Relaxed structures from a DFT study of these cases:
- bis(cyclopentadienyl)dihydridomolybdenum adsorbed on a full inhibitor layer of (dimethylamino)trimethylsilane (bound by SiMe3(NMe2) → SiC5H14N* + ½ H2; 2.0 per nm²) on bare W(110)
- the reaction MoCp2H2 → MoH(C5H5)2* + H* (MoCp2H2 = bis(cyclopentadienyl)dihydridomolybdenum) at a full inhibitor layer of (dimethylamino)trimethylsilane (bound by SiMe3(NMe2) → SiC5H14N* + ½ H2; 2.0 per nm²) on bare W(110)
- the reaction MoCp2H2 → C10H11Mo* + H* (by C-H scission; MoCp2H2 = bis(cyclopentadienyl)dihydridomolybdenum) at a full inhibitor layer of (dimethylamino)trimethylsilane (bound by SiMe3(NMe2) → SiC5H14N* + ½ H2; 2.0 per nm²) on bare W(110)
- the reaction [C5H14NSi]* + MoCp2H2 → H* + [C5H14NSi]MoH(C5H5)2* (MoCp2H2 = bis(cyclopentadienyl)dihydridomolybdenum) at a full inhibitor layer of (dimethylamino)trimethylsilane (bound by SiMe3(NMe2) → SiC5H14N* + ½ H2; 2.0 per nm²) on bare W(110)
- bis(cyclopentadienyl)dihydridomolybdenum adsorbed on a full inhibitor layer of (dimethylamino)trimethylsilane (bound by SiMe3(NMe2) → SiC5H14N* + ½ H2; 2.0 per nm²), less one molecule per cell, on bare W(110)
- the reaction MoCp2H2 → MoH(C5H5)2* + H* (MoCp2H2 = bis(cyclopentadienyl)dihydridomolybdenum) at a full inhibitor layer of (dimethylamino)trimethylsilane (bound by SiMe3(NMe2) → SiC5H14N* + ½ H2; 2.0 per nm²), less one molecule per cell, on bare W(110)

They can include metastable forms and reference structures, such as a clean host or a free molecule. Learned potentials proposed many of the starting structures, and made any amorphous part.

A slab (C25H54MoN3Si3W84), relaxed in r2SCAN+rVV10 with the first 42 atoms held:
170
Lattice="12.9382 0 0 -5.9863 11.47 0 0 0 30" pbc="T T F"
W 3.862 0.273 6
W 11.586 0.819 6
W 6.373 1.365 6
W 1.159 1.912 6
W 8.883 2.458 6
W 3.669 3.004 6
W -1.545 3.55 6
W 6.179 4.096 6
W 0.965 4.643 6
W 8.69 5.189 6
W 3.476 5.735 6
W -1.738 6.281 6
W 5.986 6.827 6
W 0.772 7.374 6
W 8.497 7.92 6
W 3.283 8.466 6
W -1.931 9.012 6
W 5.793 9.558 6
W 0.579 10.104 6
W -4.635 10.651 6
W 3.09 11.197 6
W 0 0 8.235
W 7.724 0.546 8.235
W 2.51 1.092 8.235
W 10.235 1.639 8.235
W 5.021 2.185 8.235
W -0.193 2.731 8.235
W 7.531 3.277 8.235
W 2.317 3.823 8.235
W 10.042 4.37 8.235
W 4.828 4.916 8.235
W -0.386 5.462 8.235
W 7.338 6.008 8.235
W 2.124 6.554 8.235
W -3.09 7.101 8.235
W 4.635 7.647 8.235
W -0.579 8.193 8.235
W 7.145 8.739 8.235
W 1.931 9.285 8.235
W -3.283 9.832 8.235
W 4.441 10.378 8.235
W -0.772 10.924 8.235
W 3.861 0.278 10.446
W 3.479 5.713 10.446
W -1.939 9.03 10.446
W 11.593 0.837 10.463
W 6.368 1.361 10.478
W 1.162 1.92 10.471
W 8.879 2.457 10.492
W 3.666 2.989 10.474
W -1.543 3.554 10.467
W 6.195 4.111 10.492
W 0.954 4.64 10.487
W 8.684 5.185 10.468
W -1.754 6.273 10.478
W 5.989 6.822 10.475
W 0.78 7.371 10.49
W 8.481 7.899 10.482
W 3.28 8.455 10.469
W 5.792 9.57 10.458
W 0.589 10.112 10.503
W -4.632 10.671 10.463
W 3.08 11.196 10.511
W 0.024 0.01 12.617
W 10.274 1.655 12.644
W 5.052 2.197 12.616
W 10.041 4.424 12.647
W 4.757 4.915 12.608
W -3.124 7.124 12.628
W 4.607 7.63 12.557
W 7.145 8.763 12.593
W -3.277 9.838 12.6
W 4.468 10.356 12.615
W -0.703 10.928 12.632
W 2.566 1.044 12.679
W -0.168 2.699 12.69
W 7.495 3.277 12.653
W 2.284 3.839 12.655
W -0.421 5.501 12.745
W 2.098 6.514 12.681
W -0.604 8.163 12.655
W 7.789 0.574 12.819
W 7.306 6.037 12.84
W 1.947 9.253 12.809
H -2.401 8.459 13.721
H 3.735 9.127 13.81
H 2.332 7.755 14.124
C 0.03 9.446 14.231
C 0.795 10.74 14.285
H 10.464 1.003 14.548
C 8.461 4.396 14.452
C 0.888 3.186 14.598
H 9.566 4.143 14.613
H -0.497 6.159 14.551
C 9.333 0.87 14.703
H 1.939 3.634 14.656
H 7.947 3.442 14.778
H 4.733 6.029 14.93
H 6.736 11.1 14.89
H 3.322 11.252 14.859
N 2.751 1.014 15.045
H 4.821 1.454 15.023
Mo 0.842 7.242 15.025
H 0.318 3.959 15.115
N 6.781 6.52 15.125
H 7.404 8.542 15.109
H -3.804 10.44 15.11
H 5.647 8.305 15.193
H -2.053 10.756 15.205
H 3.771 2.858 15.35
H -2.447 6.673 15.258
H 5.774 4.672 15.418
C 3.906 1.794 15.541
C 6.608 7.916 15.541
C -3.034 11.101 15.524
H 11.172 3.082 15.643
C 5.598 5.742 15.555
C -0.386 9.121 15.586
Si 1.186 1.686 15.651
C 0.738 11.111 15.683
C -0.003 0.26 15.778
H 2.724 4.986 15.828
Si 8.236 5.713 15.766
H -1.33 8.622 15.778
H 7.109 0.577 16.031
C -3.235 6.834 15.998
H -3.521 7.887 15.962
H 11.969 0.599 16.155
C 2.163 5.774 16.301
H 3.618 7.474 16.293
H 3.624 10.031 16.261
C 0.054 10.202 16.43
Si 9.411 1.516 16.488
H -5.588 11.037 16.527
H 4.066 1.622 16.613
C 10.65 2.943 16.595
H 5.351 5.939 16.605
C 2.649 7.085 16.565
H 6.649 8.018 16.636
H -3.07 11.049 16.624
H 7.131 2.617 16.83
H 0.188 4.84 16.788
C 0.833 5.703 16.797
H 10.19 3.897 16.859
H -2.804 6.639 16.986
H 5.19 9.933 17.084
C 1.635 7.813 17.208
C 4.152 10.287 17.18
C 0.499 6.965 17.346
C 7.864 2.069 17.426
C 1.476 2.19 17.446
H 11.402 2.733 17.358
N 10.086 0.23 17.456
H 2.144 3.047 17.544
C 7.796 5.29 17.548
H 1.698 8.844 17.504
H -0.195 10.309 17.481
H 6.949 4.629 17.707
H -0.443 7.232 17.799
H 7.365 1.209 17.874
H 0.529 2.464 17.919
H 1.894 1.365 18.032
H 7.563 6.253 18.019
H 3.693 9.712 17.997
H 8.653 4.885 18.086
H 8.179 2.72 18.244
C 10.607 0.529 18.772
H 11.68 0.288 18.85
H 10.487 1.585 19.017
H 4.1 11.421 19.549

A slab (C20H40MoN2Si2W84), relaxed in r2SCAN+rVV10 with the first 42 atoms held:
149
Lattice="12.9382 0 0 -5.9863 11.47 0 0 0 25" pbc="T T F"
W 3.862 0.273 6
W 11.586 0.819 6
W 6.373 1.365 6
W 1.159 1.912 6
W 8.883 2.458 6
W 3.669 3.004 6
W -1.545 3.55 6
W 6.179 4.096 6
W 0.965 4.643 6
W 8.69 5.189 6
W 3.476 5.735 6
W -1.738 6.281 6
W 5.986 6.827 6
W 0.772 7.374 6
W 8.497 7.92 6
W 3.283 8.466 6
W -1.931 9.012 6
W 5.793 9.558 6
W 0.579 10.104 6
W -4.635 10.651 6
W 3.09 11.197 6
W 0 0 8.235
W 7.724 0.546 8.235
W 2.51 1.092 8.235
W 10.235 1.639 8.235
W 5.021 2.185 8.235
W -0.193 2.731 8.235
W 7.531 3.277 8.235
W 2.317 3.823 8.235
W 10.042 4.37 8.235
W 4.828 4.916 8.235
W -0.386 5.462 8.235
W 7.338 6.008 8.235
W 2.124 6.554 8.235
W -3.09 7.101 8.235
W 4.635 7.647 8.235
W -0.579 8.193 8.235
W 7.145 8.739 8.235
W 1.931 9.285 8.235
W -3.283 9.832 8.235
W 4.441 10.378 8.235
W -0.772 10.924 8.235
W -1.564 3.563 10.43
W 5.811 9.554 10.441
W 3.868 0.254 10.464
W 11.581 0.827 10.469
W 6.358 1.352 10.482
W 1.163 1.913 10.488
W 8.872 2.46 10.479
W 3.66 2.979 10.488
W 6.179 4.108 10.472
W 0.951 4.637 10.467
W 8.674 5.191 10.488
W 3.468 5.719 10.467
W -1.753 6.268 10.464
W 5.982 6.825 10.472
W 0.779 7.382 10.48
W 8.495 7.922 10.48
W 3.286 8.466 10.477
W -1.915 9.019 10.467
W 0.599 10.097 10.478
W -4.624 10.676 10.484
W 3.072 11.184 10.469
W 10.252 1.667 12.585
W 5.072 2.211 12.627
W 4.786 4.897 12.612
W -0.419 5.461 12.606
W 2.116 6.523 12.617
W -3.107 7.073 12.611
W 4.604 7.65 12.594
W -0.57 8.171 12.594
W 7.122 8.776 12.594
W 4.455 10.358 12.602
W -0.01 0.021 12.692
W 7.804 0.488 12.683
W 2.526 1.074 12.741
W -0.236 2.759 12.656
W 7.546 3.253 12.66
W 2.318 3.831 12.725
W 9.989 4.378 12.702
W -3.278 9.788 12.714
W 7.293 6.054 12.751
W 1.914 9.212 12.783
W -0.72 10.908 12.762
C 9.494 0.242 14.3
C 4.28 0.959 14.449
H 4.472 11.001 14.409
H 0.309 0.45 14.543
H 2.367 3.273 14.546
C 8.935 3.783 14.634
H 10.006 1.165 14.694
H 7.88 3.338 14.699
C -2.007 10.115 14.75
H 4.752 1.893 14.828
Mo 0.98 2.146 14.832
C -3.333 10.735 14.769
C -0.987 11.177 14.82
C 2.82 0.751 14.887
H -2.766 7.235 15.105
H 9.488 3.012 15.186
H 5.105 5.827 15.191
N 7.201 6.096 15.151
H 2.932 7.274 15.245
H 4.189 8.521 15.194
H -1.825 9.158 15.22
H 6.219 7.954 15.329
H 7.982 8.063 15.286
N 2.192 9.249 15.277
H -4.168 10.29 15.299
H -1.441 3.999 15.36
H 6.029 4.339 15.427
C 3.23 8.25 15.643
H -0.293 11.199 15.638
Si 8.706 5.263 15.735
C 5.998 5.402 15.67
C 7.144 7.481 15.671
H 0.74 7.774 15.655
H 0.134 9.424 15.753
Si 2.72 10.923 15.791
H 2.713 1.134 15.911
H 6.915 1.202 15.92
C -0.702 3.463 15.93
H 0.976 4.916 16.044
C -2.889 6.547 15.951
C 0.976 8.789 15.987
H -1.919 6.066 16.099
H 11.308 1.461 16.222
C 0.575 3.947 16.299
C -0.799 2.126 16.382
C 7.5 0.613 16.627
H 3.343 8.168 16.732
H 4.949 10.201 16.747
H 5.911 5.53 16.757
H -3.109 7.147 16.841
H 7.159 7.491 16.771
C 1.252 2.922 17.024
C 0.397 1.79 17.077
H 1.135 8.777 17.076
C 4.033 10.664 17.121
H 8.142 1.309 17.177
H 6.839 0.145 17.359
H 2.243 3 17.446
H 0.611 0.842 17.547
H 7.657 3.837 17.523
C 8.402 4.634 17.485
H 10.284 0.159 17.559
H 9.344 4.222 17.863
H 3.654 10.045 17.94
H 8.096 5.423 18.178

A slab (C20H40MoN2Si2W84), relaxed in r2SCAN+rVV10 with the first 42 atoms held:
149
Lattice="12.9382 0 0 -5.9863 11.47 0 0 0 25" pbc="T T F"
W 3.862 0.273 6
W 11.586 0.819 6
W 6.373 1.365 6
W 1.159 1.912 6
W 8.883 2.458 6
W 3.669 3.004 6
W -1.545 3.55 6
W 6.179 4.096 6
W 0.965 4.643 6
W 8.69 5.189 6
W 3.476 5.735 6
W -1.738 6.281 6
W 5.986 6.827 6
W 0.772 7.374 6
W 8.497 7.92 6
W 3.283 8.466 6
W -1.931 9.012 6
W 5.793 9.558 6
W 0.579 10.104 6
W -4.635 10.651 6
W 3.09 11.197 6
W 0 0 8.235
W 7.724 0.546 8.235
W 2.51 1.092 8.235
W 10.235 1.639 8.235
W 5.021 2.185 8.235
W -0.193 2.731 8.235
W 7.531 3.277 8.235
W 2.317 3.823 8.235
W 10.042 4.37 8.235
W 4.828 4.916 8.235
W -0.386 5.462 8.235
W 7.338 6.008 8.235
W 2.124 6.554 8.235
W -3.09 7.101 8.235
W 4.635 7.647 8.235
W -0.579 8.193 8.235
W 7.145 8.739 8.235
W 1.931 9.285 8.235
W -3.283 9.832 8.235
W 4.441 10.378 8.235
W -0.772 10.924 8.235
W 6.372 1.379 10.443
W -1.555 3.553 10.448
W 3.883 0.265 10.455
W 11.584 0.828 10.491
W 1.167 1.904 10.508
W 8.885 2.461 10.484
W 3.664 3 10.476
W 6.184 4.119 10.48
W 0.955 4.627 10.476
W 8.682 5.185 10.486
W 3.468 5.723 10.474
W -1.746 6.264 10.47
W 5.976 6.832 10.466
W 0.78 7.385 10.481
W 8.484 7.904 10.474
W 3.28 8.472 10.475
W -1.935 9.014 10.466
W 5.806 9.569 10.464
W 0.588 10.106 10.484
W -4.627 10.661 10.473
W 3.077 11.183 10.475
W 7.727 0.506 12.64
W 10.237 1.642 12.627
W 5.125 2.191 12.599
W 4.836 4.948 12.596
W -0.423 5.459 12.607
W 2.107 6.548 12.594
W -3.105 7.077 12.616
W 4.586 7.669 12.61
W -0.604 8.182 12.616
W 7.132 8.754 12.586
W -3.271 9.79 12.613
W 4.394 10.358 12.616
W -0.74 10.913 12.631
W 2.562 1.066 12.701
W -0.255 2.743 12.697
W 7.567 3.267 12.657
W 10.007 4.385 12.725
W 0.05 0.047 12.799
W 2.275 3.793 12.771
W 7.321 6.063 12.763
W 1.869 9.219 12.827
H 3.53 2.427 13.593
H -2.427 11.086 13.721
C 9.265 0.255 14.303
H 6.576 10.534 14.42
H 4.02 10.86 14.539
C 8.956 3.761 14.645
H 2.7 4.622 14.592
H 7.934 3.249 14.709
H 9.798 1.114 14.778
Mo 1.048 1.846 14.798
H 5.085 5.786 15.111
N 7.18 6.053 15.143
H 9.58 3.027 15.173
C 2.183 3.794 15.188
N 1.865 9.313 15.197
C -5.838 11.308 15.169
H 5.527 0.139 15.327
H -2.734 7.187 15.26
H 6.185 7.907 15.34
H 7.952 8.021 15.344
H -0.261 9.273 15.346
H 6.006 4.287 15.361
H 0.156 4.699 15.49
H 2.88 7.485 15.467
H 3.934 8.901 15.505
H -3.909 10.201 15.5
C 5.964 5.347 15.613
H 0.54 7.711 15.556
Si 2.024 11.088 15.585
C 7.106 7.429 15.691
H 3.886 2.441 15.763
C 0.891 3.971 15.798
Si 8.672 5.216 15.765
C 2.961 8.519 15.816
C 0.607 8.778 15.783
H 6.475 1.504 15.875
C 2.879 2.783 15.944
C -4.76 10.704 15.941
C 6.359 0.421 15.976
H 11.242 0.863 15.959
C -2.902 6.457 16.059
C 12.172 0.366 16.173
H -1.958 5.916 16.183
H 5.833 5.465 16.696
H 7.098 7.42 16.79
C 0.802 3.068 16.88
H 2.887 8.543 16.909
H 0.602 8.913 16.874
H 6.099 0.194 17.016
C 2.014 2.344 16.968
H -3.105 7.006 16.985
C 2.898 11.231 17.247
C -5.062 10.798 17.293
H 3.91 10.827 17.255
C 12.643 0.025 17.438
H 8.949 0.823 17.507
H -0.065 2.917 17.504
H 7.559 3.729 17.469
C 8.286 4.544 17.484
H 2.216 1.545 17.663
H 9.213 4.146 17.909
H 2.321 10.745 18.039
H -4.438 10.443 18.103
H 7.923 5.311 18.173
H 12.181 0.303 18.377

A slab (C20H40MoN2Si2W84), relaxed in r2SCAN+rVV10 with the first 42 atoms held:
149
Lattice="12.9382 0 0 -5.9863 11.47 0 0 0 25" pbc="T T F"
W 3.862 0.273 6
W 11.586 0.819 6
W 6.373 1.365 6
W 1.159 1.912 6
W 8.883 2.458 6
W 3.669 3.004 6
W -1.545 3.55 6
W 6.179 4.096 6
W 0.965 4.643 6
W 8.69 5.189 6
W 3.476 5.735 6
W -1.738 6.281 6
W 5.986 6.827 6
W 0.772 7.374 6
W 8.497 7.92 6
W 3.283 8.466 6
W -1.931 9.012 6
W 5.793 9.558 6
W 0.579 10.104 6
W -4.635 10.651 6
W 3.09 11.197 6
W 0 0 8.235
W 7.724 0.546 8.235
W 2.51 1.092 8.235
W 10.235 1.639 8.235
W 5.021 2.185 8.235
W -0.193 2.731 8.235
W 7.531 3.277 8.235
W 2.317 3.823 8.235
W 10.042 4.37 8.235
W 4.828 4.916 8.235
W -0.386 5.462 8.235
W 7.338 6.008 8.235
W 2.124 6.554 8.235
W -3.09 7.101 8.235
W 4.635 7.647 8.235
W -0.579 8.193 8.235
W 7.145 8.739 8.235
W 1.931 9.285 8.235
W -3.283 9.832 8.235
W 4.441 10.378 8.235
W -0.772 10.924 8.235
W -1.564 3.563 10.431
W 5.811 9.554 10.441
W 3.868 0.253 10.463
W 11.581 0.827 10.47
W 6.358 1.352 10.482
W 1.164 1.914 10.488
W 8.872 2.46 10.478
W 3.66 2.979 10.487
W 6.178 4.108 10.471
W 0.951 4.637 10.467
W 8.674 5.191 10.488
W 3.467 5.719 10.467
W -1.753 6.268 10.464
W 5.981 6.825 10.472
W 0.779 7.383 10.48
W 8.495 7.922 10.479
W 3.286 8.466 10.477
W -1.915 9.019 10.467
W 0.599 10.097 10.478
W -4.624 10.676 10.484
W 3.072 11.184 10.47
W 10.252 1.667 12.586
W 5.072 2.211 12.626
W 4.787 4.897 12.612
W -0.42 5.461 12.606
W 2.116 6.524 12.617
W -3.107 7.072 12.611
W 4.604 7.65 12.594
W -0.57 8.17 12.594
W 7.122 8.775 12.594
W 4.456 10.358 12.603
W -0.01 0.022 12.69
W 7.805 0.489 12.683
W 2.527 1.074 12.74
W -0.237 2.76 12.656
W 7.544 3.253 12.659
W 2.318 3.831 12.726
W 9.988 4.377 12.702
W -3.279 9.788 12.713
W 7.293 6.055 12.75
W 1.914 9.212 12.784
W -0.719 10.908 12.763
C 9.501 0.243 14.303
C 4.281 0.956 14.448
H 4.47 10.993 14.415
H 0.308 0.45 14.54
H 2.372 3.27 14.546
C 8.924 3.779 14.632
H 10.019 1.163 14.7
H 7.862 3.35 14.694
C -2.01 10.113 14.748
H 4.755 1.889 14.828
Mo 0.983 2.145 14.829
C -3.336 10.736 14.767
C -0.989 11.173 14.82
C 2.82 0.751 14.887
H -2.751 7.221 15.108
H 9.463 2.999 15.184
H 5.106 5.846 15.193
N 7.204 6.1 15.151
H 2.945 7.287 15.243
H 4.193 8.543 15.203
H -1.83 9.155 15.217
H 6.237 7.968 15.321
H 8.002 8.061 15.292
N 2.189 9.256 15.275
H -4.171 10.292 15.298
H -1.501 3.912 15.362
H 6.02 4.351 15.428
C 3.233 8.264 15.646
H -0.298 11.193 15.641
Si 8.705 5.26 15.734
C 5.997 5.414 15.671
C 7.155 7.487 15.67
H 0.752 7.769 15.661
H 0.128 9.413 15.74
Si 2.708 10.934 15.789
H 2.719 1.133 15.911
H 6.898 1.213 15.889
C -0.733 3.416 15.928
H 0.89 4.934 15.976
C -2.878 6.531 15.952
C 0.975 8.79 15.984
H -1.914 6.037 16.092
H 11.362 1.385 16.277
C 0.53 3.957 16.261
C -0.771 2.087 16.412
C 7.486 0.638 16.604
H 3.339 8.181 16.734
H 5.912 5.542 16.758
H -3.088 7.128 16.847
H 7.162 7.496 16.77
H 4.923 10.22 16.788
C 1.259 2.976 16.998
H 8.131 1.344 17.137
C 0.448 1.814 17.093
H 1.129 8.79 17.074
C 3.996 10.676 17.144
H 6.829 0.183 17.349
H 2.254 3.1 17.399
H 7.642 3.842 17.523
C 8.395 4.631 17.484
H 10.231 0.17 17.594
H 0.708 0.884 17.576
H 9.334 4.21 17.861
H 3.602 10.05 17.95
H 8.098 5.423 18.178

A slab (C20H40MoN2Si2W84), relaxed in r2SCAN+rVV10 with the first 42 atoms held:
149
Lattice="12.9382 0 0 -5.9863 11.47 0 0 0 25" pbc="T T F"
W 3.862 0.273 6
W 11.586 0.819 6
W 6.373 1.365 6
W 1.159 1.912 6
W 8.883 2.458 6
W 3.669 3.004 6
W -1.545 3.55 6
W 6.179 4.096 6
W 0.965 4.643 6
W 8.69 5.189 6
W 3.476 5.735 6
W -1.738 6.281 6
W 5.986 6.827 6
W 0.772 7.374 6
W 8.497 7.92 6
W 3.283 8.466 6
W -1.931 9.012 6
W 5.793 9.558 6
W 0.579 10.104 6
W -4.635 10.651 6
W 3.09 11.197 6
W 0 0 8.235
W 7.724 0.546 8.235
W 2.51 1.092 8.235
W 10.235 1.639 8.235
W 5.021 2.185 8.235
W -0.193 2.731 8.235
W 7.531 3.277 8.235
W 2.317 3.823 8.235
W 10.042 4.37 8.235
W 4.828 4.916 8.235
W -0.386 5.462 8.235
W 7.338 6.008 8.235
W 2.124 6.554 8.235
W -3.09 7.101 8.235
W 4.635 7.647 8.235
W -0.579 8.193 8.235
W 7.145 8.739 8.235
W 1.931 9.285 8.235
W -3.283 9.832 8.235
W 4.441 10.378 8.235
W -0.772 10.924 8.235
W -1.56 3.552 10.444
W 5.806 9.544 10.437
W 3.858 0.258 10.471
W 11.583 0.814 10.478
W 6.357 1.349 10.482
W 1.173 1.937 10.489
W 8.873 2.455 10.476
W 3.674 2.983 10.468
W 6.188 4.112 10.472
W 0.943 4.645 10.454
W 8.685 5.185 10.493
W 3.469 5.717 10.472
W -1.749 6.266 10.471
W 5.987 6.822 10.467
W 0.777 7.388 10.484
W 8.498 7.918 10.481
W 3.283 8.465 10.475
W -1.921 9.028 10.478
W 0.59 10.101 10.485
W -4.633 10.674 10.476
W 3.069 11.181 10.472
W -0.002 0.003 12.627
W 10.24 1.642 12.623
W 5.081 2.208 12.602
W 4.828 4.917 12.604
W -0.407 5.449 12.615
W 2.134 6.557 12.605
W -3.098 7.072 12.613
W 4.61 7.643 12.6
W -0.575 8.167 12.593
W 7.116 8.758 12.591
W 4.441 10.325 12.61
W 7.797 0.474 12.682
W -0.227 2.758 12.659
W 7.559 3.239 12.654
W 9.992 4.376 12.715
W -3.302 9.82 12.711
W 2.506 1.099 12.753
W 2.321 3.817 12.751
W 7.305 6.052 12.757
W 1.903 9.212 12.802
W -0.744 10.906 12.799
H 11.847 1.392 13.669
C 9.452 0.206 14.312
H 4.39 10.921 14.439
C 4.291 1.016 14.475
H 2.713 3.773 14.605
C 8.917 3.758 14.639
H 9.973 1.108 14.746
H 7.854 3.331 14.692
C -3.489 10.97 14.73
H 4.833 1.916 14.833
Mo 1.291 2.696 14.839
C -2.224 10.214 14.755
C 2.818 0.962 14.87
C -1.098 11.175 14.854
H -2.615 7.09 15.15
H 9.452 2.973 15.189
H 5.11 5.858 15.163
N 7.211 6.09 15.156
H -4.38 10.607 15.232
H 2.852 7.253 15.288
H 6.266 7.97 15.323
H 8.032 8.038 15.33
H 4.109 8.496 15.287
N 2.108 9.227 15.269
H -2.15 9.267 15.276
H -1.499 3.696 15.406
H 6.007 4.35 15.407
H 0.685 7.726 15.649
H 0.015 9.348 15.57
C 5.989 5.413 15.654
C 7.171 7.472 15.687
C 3.13 8.232 15.693
H -0.458 11.129 15.717
Si 8.695 5.228 15.753
Si 2.619 10.908 15.783
H 6.799 1.172 15.855
H 2.695 1.352 15.893
C 0.857 8.77 15.923
C -0.649 3.344 15.964
C -2.859 6.457 16.012
H 0.577 5.2 16.226
H 11.85 1.168 16.259
H -1.944 5.909 16.256
C -0.445 2.015 16.439
C 0.448 4.142 16.402
C 7.398 0.621 16.579
H 5.885 5.536 16.739
H 7.157 7.471 16.787
H 3.188 8.162 16.786
H 4.814 10.164 16.803
H -3.1 7.102 16.863
H 0.933 8.841 17.019
H 8.044 1.343 17.089
C 1.338 3.29 17.13
C 3.911 10.679 17.138
C 0.763 1.994 17.163
H 6.753 0.178 17.341
H 10.191 0.196 17.505
H 7.574 3.816 17.511
C 8.345 4.588 17.492
H 1.205 1.119 17.618
H 2.263 3.59 17.598
H 9.267 4.142 17.88
H 3.511 10.13 17.995
H 8.054 5.379 18.189
